Relaxed structures: P63/mmc Be(10-10) on P63/mmc Mg3BN3(10-10)

7 cells of Be(10-10) on 1 of Mg3BN3(10-10), with [0001] along [1-210]; the film is strained by +1.0% and −1.5% in the plane and −0.1% along its normal. The learned potential PET-MAD placed the film on the substrate, for up to three pairs of terminations. DFT then relaxed up to 6 Å on each side of the interface, with the rest of the substrate held and the rest of the film rigid, and the same atoms of each slab alone.

The interface (B12Be84Mg36N36), relaxed in r2SCAN+rVV10:
168
Lattice="3.5211 0 0 0 15.99 0 0 0 43.2" pbc="T T F"
Mg 3.517 2.034 7.108
N 3.517 3.999 7.111
Mg 3.52 5.965 7.117
N 1.758 1.241 7.901
N 1.761 6.767 7.901
Mg 1.758 3.993 8.039
B 1.76 8.129 7.968
B 1.76 15.868 7.972
N 1.76 9.441 8.116
N 1.761 14.557 8.118
Mg 1.76 11.977 8.182
N 3.52 11.991 9.028
Mg 0 14.053 9.041
Mg 0 9.927 9.051
Mg 1.759 1.943 10.01
Mg 1.761 6.052 10.009
N 1.76 3.998 10.06
N 0.001 1.329 11.042
N 0.001 6.664 11.042
Mg 0 3.997 11.067
B 3.52 8.004 11.072
N 0.001 9.34 11.102
Mg 0.001 11.994 11.083
N 0 14.641 11.098
B 3.52 15.978 11.07
Mg 1.761 9.959 12.081
N 1.761 11.992 12.081
Mg 1.761 14.026 12.081
Mg 0 1.964 13.097
N 0 3.997 13.097
Mg 0 6.031 13.097
B 1.761 0 14.114
N 1.761 1.339 14.114
Mg 1.761 3.997 14.114
N 1.761 6.655 14.114
B 1.761 7.995 14.114
N 1.761 9.334 14.114
Mg 1.761 11.992 14.114
N 1.761 14.65 14.114
Mg 0 9.959 15.13
N 0 11.992 15.13
Mg 0 14.026 15.13
Mg 1.761 1.964 16.147
N 1.761 3.997 16.147
Mg 1.761 6.031 16.147
B 0 0 17.163
N 0 1.339 17.163
Mg 0 3.997 17.163
N 0 6.655 17.163
B 0 7.995 17.163
N 0 9.334 17.163
Mg 0 11.992 17.163
N 0 14.65 17.163
Mg 1.761 9.959 18.18
N 1.761 11.992 18.18
Mg 1.761 14.026 18.18
Mg 3.52 1.973 19.237
N 3.52 3.998 19.246
Mg 3.52 6.022 19.239
B 1.759 0.055 20.249
B 1.759 7.957 20.249
N 1.759 9.294 20.158
Mg 1.759 11.985 20.161
N 1.759 14.709 20.152
N 1.759 1.392 20.338
Mg 1.759 3.987 20.324
N 1.759 6.62 20.333
Mg 3.52 9.927 21.117
N 3.52 11.995 21.09
Mg 3.52 14.063 21.101
Mg 1.758 1.98 22.428
N 1.758 4.001 22.408
Mg 1.758 6.022 22.408
N 3.519 9.233 23.09
Mg 3.519 12.015 23.052
N 3.519 14.73 23.087
B 3.519 0.059 23.314
B 3.519 7.915 23.32
N 3.519 1.394 23.498
Mg 3.519 4.022 23.455
N 3.519 6.579 23.498
N 1.758 11.993 23.946
Mg 1.758 9.898 24.116
Mg 1.758 14.089 24.128
Be 3.518 1.657 25.281
Be 3.518 6.329 25.289
Be 1.758 11.99 25.527
Be 3.518 3.993 26.017
Be 3.518 8.695 26.09
Be 3.518 15.283 26.095
Be 3.518 10.878 26.311
Be 3.518 13.1 26.312
Be 1.758 0.549 26.436
Be 1.758 2.773 26.371
Be 1.758 5.214 26.372
Be 1.758 7.439 26.436
Be 1.758 9.73 26.628
Be 1.758 14.248 26.632
Be 3.518 0.616 27.791
Be 3.518 2.845 27.816
Be 3.518 5.143 27.816
Be 3.518 7.372 27.789
Be 3.518 9.707 28.018
Be 3.518 14.27 28.021
Be 3.518 11.989 28.105
Be 1.757 3.994 28.288
Be 1.757 1.725 28.422
Be 1.757 6.263 28.422
Be 1.758 8.5 28.445
Be 1.757 15.478 28.447
Be 1.757 10.834 28.505
Be 1.757 13.142 28.506
Be 3.518 1.717 29.761
Be 3.518 3.994 29.767
Be 3.518 6.271 29.76
Be 3.518 8.551 29.823
Be 3.518 15.427 29.824
Be 3.518 10.825 29.891
Be 3.518 13.153 29.892
Be 1.757 0.568 30.423
Be 1.757 2.852 30.423
Be 1.757 5.136 30.423
Be 1.757 7.42 30.423
Be 1.757 9.705 30.423
Be 1.757 11.989 30.423
Be 1.757 14.273 30.423
Be 3.517 0.567 31.739
Be 3.517 2.851 31.739
Be 3.517 5.135 31.739
Be 3.517 7.42 31.739
Be 3.517 9.704 31.739
Be 3.517 11.988 31.739
Be 3.517 14.273 31.739
Be 1.757 1.71 32.338
Be 1.757 3.994 32.338
Be 1.757 6.278 32.338
Be 1.757 8.563 32.338
Be 1.757 10.847 32.338
Be 1.757 13.131 32.338
Be 1.757 15.415 32.338
Be 3.519 1.711 33.68
Be 3.519 3.995 33.68
Be 3.519 6.279 33.68
Be 3.519 8.564 33.68
Be 3.519 10.848 33.68
Be 3.519 13.132 33.68
Be 3.519 15.417 33.68
Be 1.759 0.572 34.264
Be 1.759 2.857 34.264
Be 1.759 5.141 34.264
Be 1.759 7.425 34.264
Be 1.759 9.709 34.264
Be 1.759 11.994 34.264
Be 1.759 14.278 34.264
Be 0 0.572 35.621
Be 0 2.856 35.621
Be 0 5.141 35.621
Be 0 7.425 35.621
Be 0 9.709 35.621
Be 0 11.993 35.621
Be 0 14.278 35.621
Be 1.759 1.716 36.163
Be 1.759 4 36.163
Be 1.759 6.284 36.163
Be 1.759 8.568 36.163
Be 1.759 10.853 36.163
Be 1.759 13.137 36.163
Be 1.759 15.421 36.163

The strained slab of P63/mmc Be(10-10) alone (Be84), relaxed in r2SCAN+rVV10:
84
Lattice="3.5211 0 0 0 15.99 0 0 0 24" pbc="T T F"
Be 3.518 1.707 6.928
Be 3.518 3.991 6.928
Be 3.518 6.276 6.928
Be 3.518 8.56 6.928
Be 3.518 10.844 6.928
Be 3.518 13.128 6.928
Be 3.518 15.413 6.928
Be 1.757 0.565 7.43
Be 1.757 2.849 7.43
Be 1.757 5.134 7.43
Be 1.757 7.418 7.43
Be 1.757 9.702 7.43
Be 1.757 11.986 7.43
Be 1.757 14.271 7.43
Be 3.518 0.566 8.813
Be 3.518 2.85 8.813
Be 3.518 5.134 8.813
Be 3.518 7.418 8.813
Be 3.518 9.703 8.813
Be 3.518 11.987 8.813
Be 3.518 14.271 8.813
Be 1.757 1.708 9.361
Be 1.757 3.993 9.361
Be 1.757 6.277 9.361
Be 1.757 8.561 9.361
Be 1.757 10.845 9.361
Be 1.757 13.13 9.361
Be 1.757 15.414 9.361
Be 3.518 1.708 10.73
Be 3.518 3.993 10.73
Be 3.518 6.277 10.73
Be 3.518 8.561 10.73
Be 3.518 10.846 10.73
Be 3.518 13.13 10.73
Be 3.518 15.414 10.73
Be 1.757 0.567 11.342
Be 1.757 2.851 11.342
Be 1.757 5.136 11.342
Be 1.757 7.42 11.342
Be 1.757 9.704 11.342
Be 1.757 11.988 11.342
Be 1.757 14.273 11.342
Be 3.517 0.566 12.659
Be 3.517 2.85 12.659
Be 3.517 5.135 12.659
Be 3.517 7.419 12.659
Be 3.517 9.703 12.659
Be 3.517 11.988 12.659
Be 3.517 14.272 12.659
Be 1.757 1.709 13.257
Be 1.757 3.993 13.257
Be 1.757 6.278 13.257
Be 1.757 8.562 13.257
Be 1.757 10.846 13.257
Be 1.757 13.13 13.257
Be 1.757 15.415 13.257
Be 3.519 1.71 14.599
Be 3.519 3.995 14.599
Be 3.519 6.279 14.599
Be 3.519 8.563 14.599
Be 3.519 10.848 14.599
Be 3.519 13.132 14.599
Be 3.519 15.416 14.599
Be 1.759 0.572 15.183
Be 1.759 2.856 15.183
Be 1.759 5.14 15.183
Be 1.759 7.425 15.183
Be 1.759 9.709 15.183
Be 1.759 11.993 15.183
Be 1.759 14.277 15.183
Be 3.521 0.571 16.54
Be 3.521 2.856 16.54
Be 3.521 5.14 16.54
Be 3.521 7.424 16.54
Be 3.521 9.708 16.54
Be 3.521 11.993 16.54
Be 3.521 14.277 16.54
Be 1.759 1.715 17.082
Be 1.759 3.999 17.082
Be 1.759 6.284 17.082
Be 1.759 8.568 17.082
Be 1.759 10.852 17.082
Be 1.759 13.136 17.082
Be 1.759 15.421 17.082
